Relaxed structures from a DFT study of AlMe3 adsorbed on a free monolayer of WS2

They can include metastable forms and reference structures, such as a clean host or a free molecule. Learned potentials proposed many of the starting structures, and made any amorphous part.

A slab (AlC3H9S32W16), relaxed in r2SCAN+rVV10 with the first atom held:
61
Lattice="12.6823 0 0 -6.3411 10.9832 0 0 0 24" pbc="T T F"
S 1.585 0.915 5
S 4.752 0.917 4.983
S 7.924 0.915 4.978
S 11.101 0.917 4.981
S 0 3.656 4.984
S 3.17 3.657 4.98
S 6.342 3.66 4.978
S 9.512 3.662 4.979
S -1.584 6.404 4.978
S 1.586 6.405 4.978
S 4.757 6.408 4.978
S 7.925 6.406 4.978
S -3.174 9.154 4.98
S -0.001 9.152 4.978
S 3.171 9.153 4.978
S 6.345 9.154 4.983
W 6.341 1.83 6.543
W 9.51 1.83 6.539
W -1.585 4.575 6.543
W 1.585 4.576 6.541
W 4.757 4.577 6.538
W 7.927 4.576 6.541
W -3.17 7.32 6.538
W 0 7.321 6.54
W 3.171 7.322 6.54
W 6.342 7.322 6.543
W -1.585 10.067 6.541
W 1.585 10.068 6.54
W 4.756 10.067 6.541
W -0.005 1.833 6.554
W 3.176 1.833 6.554
W -4.755 10.061 6.554
S 1.586 0.914 8.119
S 4.761 0.911 8.11
S 7.927 0.915 8.103
S 11.085 0.912 8.1
S 0 3.667 8.111
S 3.174 3.672 8.101
S 6.341 3.662 8.104
S 9.511 3.659 8.105
S -1.585 6.407 8.103
S 1.586 6.407 8.103
S 4.756 6.406 8.103
S 7.928 6.406 8.104
S -3.162 9.143 8.1
S 6.336 9.149 8.11
S 0.001 9.152 8.103
S 3.17 9.152 8.103
H -0.736 2.095 10.752
H 3.771 2.33 10.764
H -4.621 9.294 10.763
H 11.716 0.359 11.002
Al 1.585 0.913 10.983
H 2.383 3.4 11.01
H -3.002 9.962 11.011
C -0.334 1.212 11.255
C 2.803 2.423 11.263
C -4.057 10.086 11.263
H -0.466 1.389 12.331
H 3.018 2.446 12.34
H -4.147 9.889 12.34

A slab (AlC3H9S32W16), relaxed in r2SCAN+rVV10 with the first atom held:
61
Lattice="12.6823 0 0 -6.3411 10.9832 0 0 0 24" pbc="T T F"
S 1.585 0.915 5
S 4.752 0.916 4.98
S 7.929 0.914 4.976
S 11.101 0.917 4.983
S 0.001 3.657 4.98
S 3.17 3.657 4.983
S 6.34 3.662 4.975
S 9.511 3.659 4.975
S -1.586 6.41 4.976
S 1.585 6.405 4.98
S 4.753 6.405 4.976
S 7.928 6.407 4.975
S -3.174 9.155 4.983
S -0.001 9.153 4.98
S 3.172 9.153 4.98
S 6.343 9.155 4.98
W 6.344 1.831 6.536
W 9.512 1.83 6.541
W -1.587 4.578 6.536
W 1.585 4.576 6.543
W 4.756 4.576 6.541
W 7.926 4.576 6.538
W -3.171 7.322 6.541
W -0.001 7.322 6.541
W 3.17 7.322 6.541
W 6.34 7.319 6.536
W -1.586 10.068 6.543
W 1.585 10.068 6.541
W 4.756 10.068 6.543
W -0.006 1.834 6.553
W 3.176 1.833 6.553
W -4.757 10.061 6.553
S 1.585 0.915 8.118
S 4.769 0.916 8.099
S 7.926 0.916 8.102
S 11.091 0.915 8.111
S -0.008 3.672 8.099
S 3.173 3.666 8.111
S 6.343 3.66 8.101
S 9.511 3.663 8.101
S -1.586 6.406 8.102
S 1.585 6.407 8.105
S 4.757 6.406 8.102
S 7.925 6.405 8.101
S -3.167 9.147 8.111
S 6.335 9.141 8.099
S 0.001 9.152 8.105
S 3.17 9.152 8.105
H 1.41 3.523 10.79
H 5.76 10.442 10.794
H -2.407 10.751 10.791
Al 1.588 0.917 10.957
H 4.13 1.517 10.959
H -0.203 2.819 10.96
H 7.177 9.398 10.96
C 3.511 0.665 11.249
C 0.845 2.708 11.249
C -5.933 10.361 11.25
H 3.637 0.544 12.334
H 0.887 2.879 12.334
H 6.583 10.312 12.335
